Relaxed crystal structures

Ti2CuGa5 (P4/mmm), relaxed in r2SCAN:
{"group": "P4/mmm", "cell": {"a": 3.911, "c": 7.702}, "sites": [["Ti", "1a", 0, 0, 0], ["Ti", "1b", 0, 0, 0.5], ["Cu", "1c", 0.5, 0.5, 0], ["Ga", "1d", 0.5, 0.5, 0.5], ["Ga", "4i", 0, 0.5, 0.2362]]}

Ti2AuGa5 (P4/mmm), relaxed in r2SCAN:
{"group": "P4/mmm", "cell": {"a": 4.017, "c": 7.767}, "sites": [["Ti", "1a", 0, 0, 0], ["Ti", "1b", 0, 0, 0.5], ["Au", "1c", 0.5, 0.5, 0], ["Ga", "1d", 0.5, 0.5, 0.5], ["Ga", "4i", 0, 0.5, 0.2453]]}

Ti2AgGa4Al (P4/mmm), relaxed in r2SCAN:
{"group": "P4/mmm", "cell": {"a": 4.009, "c": 7.76}, "sites": [["Ti", "1a", 0, 0, 0], ["Ti", "1b", 0, 0, 0.5], ["Ag", "1c", 0.5, 0.5, 0], ["Al", "1d", 0.5, 0.5, 0.5], ["Ga", "4i", 0, 0.5, 0.2463]]}

MgTi3Zn2Ga10 (P4/mmm), relaxed in r2SCAN:
{"group": "P4/mmm", "cell": {"a": 5.623, "c": 7.835}, "sites": [["Mg", "1a", 0, 0, 0], ["Ti", "1c", 0.5, 0.5, 0], ["Ti", "1b", 0, 0, 0.5], ["Ti", "1d", 0.5, 0.5, 0.5], ["Zn", "2e", 0, 0.5, 0.5], ["Ga", "2f", 0, 0.5, 0], ["Ga", "8r", 0.252, 0.252, 0.257]]}

Ti4PdZnGa10 (P4/mmm), relaxed in r2SCAN:
{"group": "P4/mmm", "cell": {"a": 5.591, "c": 7.758}, "sites": [["Pd", "1a", 0, 0, 0], ["Zn", "1c", 0.5, 0.5, 0], ["Ti", "2f", 0, 0.5, 0], ["Ti", "2e", 0, 0.5, 0.5], ["Ga", "1b", 0, 0, 0.5], ["Ga", "1d", 0.5, 0.5, 0.5], ["Ga", "8r", 0.2473, 0.2473, 0.2403]]}

Ti2CuGa5 (P4/mmm), relaxed in r2SCAN:
{"group": "P4/mmm", "cell": {"a": 5.54, "c": 3.827}, "sites": [["Cu", "1a", 0, 0, 0], ["Ga", "1c", 0.5, 0.5, 0], ["Ti", "2f", 0, 0.5, 0], ["Ga", "4k", 0.2391, 0.2391, 0.5]]}

Ti2AgGa2Al3 (Pmmm), relaxed in r2SCAN:
{"group": "Pmmm", "cell": {"a": 3.981, "b": 4.018, "c": 7.818}, "sites": [["Ti", "1a", 0, 0, 0], ["Ti", "1c", 0, 0, 0.5], ["Ag", "1f", 0.5, 0.5, 0], ["Al", "1h", 0.5, 0.5, 0.5], ["Al", "2r", 0, 0.5, 0.2442], ["Ga", "2s", 0.5, 0, 0.2468]]}

Ti6TaZn3Ga18 (R-3), relaxed in r2SCAN:
{"group": "R-3", "cell": {"a": 14.699, "c": 6.81}, "sites": [["Ta", "3a", 0, 0, 0], ["Ti", "18f", 0.1446, 0.429, -0.0068], ["Zn", "9e", 0.5, 0, 0], ["Ga", "18f", 0.0735, 0.2176, 0.0041], ["Ga", "18f", 0.3588, 0.0709, -0.0074], ["Ga", "18f", 0.2114, 0.6406, 0.0029]]}

Ti6TaZn3Ga18 (P4mm), relaxed in r2SCAN:
{"group": "P4mm", "cell": {"a": 3.833, "c": 29.018}, "sites": [["Ti", "1a", 0, 0, 0], ["Ga", "1b", 0.5, 0.5, -0.004], ["Ta", "1b", 0.5, 0.5, 0.149], ["Ga", "1a", 0, 0, 0.1473], ["Ti", "1a", 0, 0, 0.2981], ["Ga", "1b", 0.5, 0.5, 0.2976], ["Ti", "1b", 0.5, 0.5, 0.449], ["Ga", "1a", 0, 0, 0.4432], ["Ti", "1b", 0.5, 0.5, 0.5836], ["Zn", "1a", 0, 0, 0.5831], ["Ti", "1b", 0.5, 0.5, 0.7181], ["Zn", "1a", 0, 0, 0.7184], ["Ti", "1b", 0.5, 0.5, 0.8503], ["Zn", "1a", 0, 0, 0.8555], ["Ga", "2c", 0.5, 0, 0.0731], ["Ga", "2c", 0.5, 0, 0.2237], ["Ga", "2c", 0.5, 0, 0.3717], ["Ga", "2c", 0.5, 0, 0.5166], ["Ga", "2c", 0.5, 0, 0.6509], ["Ga", "2c", 0.5, 0, 0.7854], ["Ga", "2c", 0.5, 0, 0.9236]]}

Ti6TaZn3Ga18 (P4mm), relaxed in OFR2:
{"group": "P4mm", "cell": {"a": 3.813, "c": 28.904}, "sites": [["Ti", "1a", 0, 0, 0], ["Ga", "1b", 0.5, 0.5, -0.004], ["Ta", "1b", 0.5, 0.5, 0.1488], ["Ga", "1a", 0, 0, 0.1474], ["Ti", "1a", 0, 0, 0.298], ["Ga", "1b", 0.5, 0.5, 0.2978], ["Ti", "1b", 0.5, 0.5, 0.4492], ["Ga", "1a", 0, 0, 0.4436], ["Ti", "1b", 0.5, 0.5, 0.5839], ["Zn", "1a", 0, 0, 0.5832], ["Ti", "1b", 0.5, 0.5, 0.718], ["Zn", "1a", 0, 0, 0.7186], ["Ti", "1b", 0.5, 0.5, 0.8504], ["Zn", "1a", 0, 0, 0.8551], ["Ga", "2c", 0.5, 0, 0.0729], ["Ga", "2c", 0.5, 0, 0.2239], ["Ga", "2c", 0.5, 0, 0.3716], ["Ga", "2c", 0.5, 0, 0.5169], ["Ga", "2c", 0.5, 0, 0.651], ["Ga", "2c", 0.5, 0, 0.7853], ["Ga", "2c", 0.5, 0, 0.9236]]}

Ti6VZn3Al18 (R-3), relaxed in r2SCAN:
{"group": "R-3", "cell": {"a": 14.713, "c": 6.806}, "sites": [["V", "3a", 0, 0, 0], ["Ti", "18f", 0.1432, 0.4284, -0.0041], ["Zn", "9e", 0.5, 0, 0], ["Al", "18f", 0.0723, 0.2144, 0.0017], ["Al", "18f", 0.358, 0.0714, -0.0037], ["Al", "18f", 0.2138, 0.642, 0.0002]]}

Ti6VZn3Ga6Al12 (R-3), relaxed in r2SCAN:
{"group": "R-3", "cell": {"a": 14.686, "c": 6.799}, "sites": [["V", "3a", 0, 0, 0], ["Ti", "18f", 0.1403, 0.4254, -0.0019], ["Zn", "9e", 0.5, 0, 0], ["Al", "18f", 0.0714, 0.2129, 0.0035], ["Ga", "18f", 0.3587, 0.0735, -0.0021], ["Al", "18f", 0.2148, 0.6417, 0.0015]]}

Ti4PdZnGa10 (P4/mmm), relaxed in r2SCAN:
{"group": "P4/mmm", "cell": {"a": 7.918, "c": 3.854}, "sites": [["Pd", "1a", 0, 0, 0], ["Zn", "1c", 0.5, 0.5, 0], ["Ga", "2f", 0, 0.5, 0], ["Ti", "4j", 0.2564, 0.2564, 0], ["Ga", "4m", 0.2396, 0, 0.5], ["Ga", "4o", 0.2531, 0.5, 0.5]]}

Ti4PdZnGa10 (Pmmm), relaxed in r2SCAN:
{"group": "Pmmm", "cell": {"a": 3.809, "b": 3.884, "c": 16.544}, "sites": [["Zn", "1a", 0, 0, 0], ["Pd", "1f", 0.5, 0.5, 0], ["Ga", "2s", 0.5, 0, 0.122], ["Ga", "2r", 0, 0.5, 0.1218], ["Ti", "2q", 0, 0, 0.2429], ["Ga", "2t", 0.5, 0.5, 0.2611], ["Ti", "2s", 0.5, 0, 0.3871], ["Ga", "2r", 0, 0.5, 0.3679], ["Ga", "1c", 0, 0, 0.5], ["Ga", "1h", 0.5, 0.5, 0.5]]}

Ti4PdZnGa10 (Immm), relaxed in r2SCAN:
{"group": "Immm", "cell": {"a": 7.726, "b": 7.884, "c": 7.914}, "sites": [["Ti", "8l", 0, 0.2568, 0.2654], ["Pd", "2a", 0, 0, 0], ["Zn", "2d", 0.5, 0, 0.5], ["Ga", "2b", 0, 0.5, 0.5], ["Ga", "2c", 0.5, 0.5, 0], ["Ga", "8m", 0.2438, 0, 0.2475], ["Ga", "8n", 0.2338, 0.2475, 0]]}
